Relaxed structures from a DFT study of the aqueous cleavage of the Si-O bond of Si(OH)3-OPO(OH)2 (a cluster model of phosphosilicate glass) by HF2⁻; 3 further explicit waters

They can include metastable forms and fragments. Learned potentials proposed many of the starting structures.

The reactants' complex (2 F, 12 H, 10 O, 1 P and 1 Si atoms, charge -1, singlet), relaxed in B3LYP-D4 in a continuum of water:
26
pbc="F F F"
O 2.158 0.787 0.938
P 1.921 0.065 -0.359
O 3.024 -0.893 -0.769
O 1.676 1.045 -1.566
O 0.566 -0.754 -0.195
Si -0.745 -1.392 -0.963
O -1.662 -2.126 0.188
O -1.663 -0.218 -1.581
O -0.253 -2.482 -2.063
F -0.563 2.081 -1.639
F 2.425 -2.684 -2.205
O 0.073 1.373 2.27
O -1.235 2.896 0.712
O -1.377 -0.749 2.633
H 2.722 -1.884 -1.573
H 0.772 1.542 -1.58
H -1.482 -3.057 0.394
H -1.284 0.711 -1.649
H 0.716 -2.632 -2.177
H -0.492 0.533 2.397
H -0.46 2.014 1.654
H 0.932 1.118 1.755
H -0.974 2.639 -0.219
H -0.991 3.829 0.81
H -1.552 -1.247 1.804
H -2.252 -0.516 2.982

The products' complex (2 F, 12 H, 10 O, 1 P and 1 Si atoms, charge -1, singlet), relaxed in B3LYP-D4 in a continuum of water:
26
pbc="F F F"
O 1.678 -0.705 -1.446
P 0.527 -1.084 -2.348
O 1.033 -1.922 -3.612
O -0.406 -2.146 -1.605
O -0.286 0.051 -2.911
Si 0.45 -1.09 1.78
O -0.902 -1.236 0.882
O 0.722 0.444 2.24
O 1.732 -1.704 1.01
F 0.277 -2.01 3.091
F -2.316 0.818 0.461
O -0.884 1.866 -1.221
O -1.392 1.977 2.635
O 1.493 1.764 -0.213
H 1.633 -2.655 -3.39
H -0.659 -1.866 -0.682
H -1.506 -0.435 0.733
H -0.055 1.03 2.489
H 1.826 -1.4 0.063
H 1.695 0.93 -0.703
H -0.714 1.153 -1.946
H -1.526 1.436 -0.516
H -1.881 1.613 1.854
H -1.934 1.756 3.408
H 0.03 1.944 -0.766
H 1.365 1.469 0.712

An intermediate (2 F, 12 H, 10 O, 1 P and 1 Si atoms, charge -1, singlet), relaxed in B3LYP-D4 in a continuum of water:
26
pbc="F F F"
O -1.414 2.007 1.173
P -0.32 1.542 0.151
O -0.749 1.986 -1.222
O 0.999 2.258 0.62
O -0.056 0.04 0.294
Si -0.849 -1.55 0.148
O -2.147 -0.85 -0.632
O -0.847 -1.658 1.829
O 0.501 -2.071 -0.705
F -1.561 -3.125 0.027
F 0.06 1.157 -3.322
O 2.075 -0.437 -2.242
O -1.36 0.551 3.307
O 3.121 1.385 -0.56
H -0.282 1.504 -2.421
H -1.192 -0.315 2.85
H -2.84 -1.482 -0.874
H -1.232 -2.482 2.162
H 0.452 -2.996 -0.987
H 1.421 0.094 -2.738
H 3.707 0.923 0.06
H 1.524 -1.038 -1.685
H -2.232 0.461 3.721
H -1.416 1.496 2.057
H 1.855 1.923 0.169
H 2.782 0.679 -1.181
